Relaxed point defects in AlCd4Se18Mg12Tl2In (Pm)

Each is one defect in a periodic cell, named by the atoms that it adds and removes. Nearby atoms may have rearranged, and its site needn't be the most stable one. Unless it was free, the lattice is the bulk crystal's, which may come from another functional.

One Cd vacancy (Al4Cd15In4Mg48Se72Tl8), relaxed in r2SCAN:
151
Lattice="7.2711 -8.3751 0 7.2711 8.3751 0 -0.0597 0 34.1005" pbc="T T T"
Cd 12.699 2.094 1.402
Cd 5.358 -1.975 1.467
Cd 5.358 6.162 1.467
Al 9.155 -4.154 1.573
Al 1.884 -0.033 1.573
Al 9.168 0.062 1.571
Al 9.168 4.125 1.571
Se 4.103 0.137 2.437
Se 8.016 2.094 2.409
Se 4.103 4.051 2.437
Se 7.977 -6.281 2.493
Se 4.153 -4.171 2.546
Se 7.98 -2.04 2.49
Se 11.424 -0.017 2.546
Se 7.98 6.228 2.49
Mg 4.192 0.011 4.986
Mg 7.85 2.094 4.993
Mg 4.192 4.176 4.986
Mg 7.853 -6.281 5.095
Mg 4.204 -4.183 5.125
Mg 7.851 -2.084 5.093
Mg 11.475 -0.005 5.125
Mg 7.851 6.271 5.093
Se 9.058 -4.182 5.902
Se 5.42 -2.069 5.926
Se 12.691 -2.118 5.926
Se 1.787 -0.005 5.902
Se 9.046 0.017 5.912
Se 5.43 2.094 5.896
Se 9.046 4.171 5.912
Se 12.704 2.094 5.957
Cd 9.066 -4.186 8.544
Mg 5.409 -2.082 8.507
Mg 12.68 -2.105 8.507
Cd 1.795 -0.002 8.544
Mg 5.413 2.094 8.471
Mg 12.687 2.094 8.536
Cd 9.052 0.008 8.553
Cd 9.052 4.179 8.553
Se 4.266 -4.18 9.443
Se 4.272 0.01 9.443
Se 11.537 -0.007 9.443
Se 4.272 4.177 9.443
Se 7.782 -6.281 9.491
Se 7.772 -2.095 9.486
Se 7.76 2.094 9.495
Se 7.772 6.283 9.486
Mg 4.22 -4.185 12.02
Mg 4.221 0.003 12.018
Mg 11.491 -0.003 12.02
Mg 4.221 4.184 12.018
Mg 7.844 -6.281 12.055
Mg 7.84 -2.094 12.05
Mg 7.836 2.094 12.058
Mg 7.84 6.281 12.05
Se 9.071 -4.186 12.887
Se 5.418 -2.091 12.903
Se 12.689 -2.096 12.903
Se 1.8 -0.001 12.887
Se 9.071 0 12.885
Se 5.416 2.094 12.911
Se 12.69 2.094 12.9
Se 9.071 4.188 12.885
Mg 9.064 -4.186 15.454
Mg 5.422 -2.092 15.465
Mg 12.693 -2.096 15.465
Mg 1.793 -0.002 15.454
Mg 9.065 0.001 15.452
Mg 5.419 2.094 15.472
Mg 12.694 2.094 15.463
Mg 9.065 4.187 15.452
Se 7.849 -6.281 16.411
Se 4.212 -4.188 16.42
Se 7.849 -2.091 16.409
Se 4.207 -0.002 16.426
Se 11.483 0 16.42
Se 7.849 2.094 16.407
Se 4.207 4.189 16.426
Se 7.849 6.279 16.409
Tl 6.639 -4.183 18.75
Tl 13.91 -0.005 18.75
Tl 10.258 2.094 18.749
Tl 2.997 -2.093 18.754
Tl 10.269 -2.095 18.754
Tl 6.636 0.005 18.767
Tl 3.002 2.094 18.762
Tl 6.636 4.183 18.767
Se 5.428 -6.281 21.094
Se 9.062 -4.187 21.108
Se 5.422 -2.084 21.123
Se 1.79 -0.001 21.108
Se 9.045 0.009 21.109
Se 5.426 2.094 21.136
Se 9.045 4.178 21.109
Se 5.422 6.272 21.123
Mg 4.205 -4.19 22.031
Mg 11.476 0.002 22.031
Mg 7.845 -6.281 22.051
Mg 7.847 -2.094 22.055
Mg 4.206 0.007 22.076
Mg 7.839 2.094 22.092
Mg 4.206 4.181 22.076
Mg 7.847 6.281 22.055
Se 7.89 -6.281 24.621
Se 4.144 -4.193 24.593
Se 7.899 -2.094 24.625
Se 11.415 0.006 24.593
Se 7.899 6.281 24.625
Se 4.153 0.016 24.655
Se 7.88 2.094 24.68
Se 4.153 4.171 24.655
Mg 9.03 -4.191 25.546
Cd 5.431 -2.109 25.544
Mg 1.758 0.003 25.546
Mg 9.052 -0.009 25.548
Mg 9.052 4.197 25.548
Cd 5.431 6.297 25.544
Cd 5.427 -6.281 25.558
Cd 5.429 2.094 25.638
Se 9.018 -4.194 28.115
Se 1.747 0.007 28.115
Se 9.068 -0.024 28.116
Se 9.068 4.211 28.116
Se 5.419 -6.281 28.195
Se 5.434 -2.101 28.188
Se 5.434 6.289 28.188
Se 5.434 2.094 28.383
Mg 4.206 -4.188 29.019
Mg 7.852 -2.096 29.048
Mg 4.131 -0.078 28.998
Mg 11.477 0 29.019
Mg 7.975 2.094 29.028
Mg 4.131 4.265 28.998
Mg 7.852 6.283 29.048
Mg 7.836 -6.281 29.06
Se 7.83 -6.281 31.612
Se 4.173 -4.176 31.583
Se 7.883 -2.097 31.6
Se 4.103 -0.068 31.604
Se 11.445 -0.012 31.583
In 5.462 2.094 31.569
Se 7.985 2.094 31.626
Se 4.103 4.256 31.604
Se 7.883 6.284 31.6
In 5.415 -6.281 32.768
In 5.524 -2.162 32.833
In 5.524 6.35 32.833
Cd 8.851 -4.218 33.074
Cd 9.076 -0.126 33.067
Cd 1.58 0.031 33.074
Cd 9.076 4.314 33.067
